Trigonal BaSr2Al4O9 from first principles

This crystal was derived from Ba3In4O9 (R32; itself a constructed crystal) by replacing 66.7% of the Ba by Sr in an ordered pattern, then replacing In by Al.

Method
We optimised the atoms and lattice with plane-wave PBEsol in our DFT code, keeping the symmetry. We then ran the hybrid HSE06 (our DFT code) on the result. For comparison we relaxed it with the machine-learned potential MACE-MPA-0+D3(BJ).

Computing times, on virtual CPUs of a shared AMD EPYC server
Method | k-points | One run
PBEsol (our DFT code) | 5×5×5 | 29 s on 1 CPU
r2SCAN (our DFT code) | 5×5×5 | 16 s on 1 CPU
HLE17 (VASP) | 5×5×5 | not given
revM06 (VASP) | 3×3×3 | not given
HSE06 (our DFT code) | 3×3×3 | 43 s on 1 CPU
MACE-MPA-0+D3(BJ) | n/a | under 1 s on 1 CPU
One run is the wall time to compute the 16-atom cell from scratch, at fixed geometry with those k-points, plus any analysis of its bands, orbitals and charges, which differs between methods.

A machine-learned potential finds that this structure, once disturbed, distorts and gains at least 41 meV per atom.

Properties
Property | Method and value
Band gap (eV) | PBEsol gives 3.58, HSE06 gives 5.23
Formation energy (eV/atom) | PBEsol gives −2.943, MACE-MPA-0+D3(BJ) gives −3.089
Volume per atom (Å³) | PBEsol gives 11.20, MACE-MPA-0+D3(BJ) gives 11.32
Mean static permittivity | PBEsol gives 16.5
Harmonic-mean electron mass (m_e) | PBEsol gives 0.502
Long-wavelength refractive index | PBEsol gives 1.97

In PBEsol the gap is nearly direct; the valence edge is mainly O p. revM06 typically makes a semiconductor's gap 1.3 eV too wide. The hybrid revM06 in the program VASP disagrees on the band gap, giving 6.87 eV.

Stability
At 0 K, PBEsol finds it unstable against strain.

Structure
data_BaSr2Al4O9
_symmetry_space_group_name_H-M 'R-3m'
_symmetry_Int_Tables_number 166
_cell_length_a 5.346
_cell_length_b 5.346
_cell_length_c 21.713
_cell_angle_alpha 90
_cell_angle_beta 90
_cell_angle_gamma 120
loop_
_atom_site_label
_atom_site_fract_x
_atom_site_fract_y
_atom_site_fract_z
O1 0 0.5 0
O2 0.3481 0.174 0.1106
Al1 0 0 0.1586
Al2 0 0 0.283
Ba1 0 0 0
Sr1 0 0 0.4214

Sr has 3 O at 2.46 Å; Al has 6 O at 1.89 to 2.03 Å.